Relaxed point defects in GaO (Pbca)

Each is one defect in a periodic cell, named by the atoms that it adds and removes. Nearby atoms may have rearranged, and its site needn't be the most stable one. Unless it was free, the lattice is the bulk crystal's, which may come from another functional.

One Ga vacancy (Ga31O32), relaxed in r2SCAN:
63
Lattice="0 0 -10.0216 8.3605 -5.4678 5.0108 16.721 -21.8712 10.0216" pbc="T T T"
Ga 3.039 -2.308 -7.359
O 2.616 -2.093 -5.532
Ga 7.245 -7.831 -5.237
Ga 5.317 -5.168 -5.229
O 6.698 -6.188 -4.483
O 10.972 -11.545 -3.001
O 9.994 -8.841 -3.025
Ga 7.259 -5.863 -2.711
Ga 11.28 -13.335 -2.413
Ga 9.541 -10.55 -2.329
Ga 3.055 -2.364 -2.294
O 6.724 -7.532 -1.976
O 5.847 -4.816 -1.973
O 10.986 -13.018 -0.522
O 10.012 -10.266 -0.525
O 2.636 -2.118 -0.48
Ga 15.146 -18.632 -0.264
Ga 13.621 -15.943 -0.203
Ga 7.249 -7.844 -0.195
Ga 5.32 -5.121 -0.193
Ga 11.405 -11.341 0.183
Ga 9.537 -8.574 0.185
O 15.101 -17.024 0.521
O 14.212 -14.34 0.534
O 6.704 -6.18 0.531
O 19.285 -22.49 1.988
O 10.896 -11.629 1.966
O 10.03 -8.888 1.98
O 18.1 -19.666 2.235
Ga 13.667 -14.032 2.32
Ga 7.247 -5.838 2.301
Ga 15.62 -16.765 2.356
Ga 17.852 -21.403 2.636
Ga 9.534 -10.57 2.7
Ga 11.366 -13.312 2.774
O 15.075 -18.438 3.04
O 14.198 -15.723 3.024
O 6.659 -7.499 3.026
O 5.862 -4.741 3.041
O 18.315 -21.273 4.512
O 11.011 -12.979 4.508
O 10.005 -10.254 4.489
Ga 15.654 -18.764 4.813
Ga 13.648 -16.038 4.807
Ga 17.93 -19.537 5.15
Ga 19.733 -22.252 5.212
Ga 11.396 -11.352 5.19
Ga 9.527 -8.56 5.185
O 15.058 -17.104 5.534
O 14.243 -14.392 5.544
O 22.634 -25.372 5.612
O 19.261 -22.582 6.994
O 18.408 -19.849 6.958
Ga 15.601 -16.697 7.279
Ga 13.612 -14.023 7.284
Ga 22.046 -25.003 7.413
Ga 17.877 -21.478 7.765
O 15.135 -18.466 7.984
O 14.183 -15.708 8.039
O 18.252 -21.336 9.518
Ga 19.694 -22.189 10.177
O 22.607 -25.309 10.517
Ga 22.014 -24.997 12.251
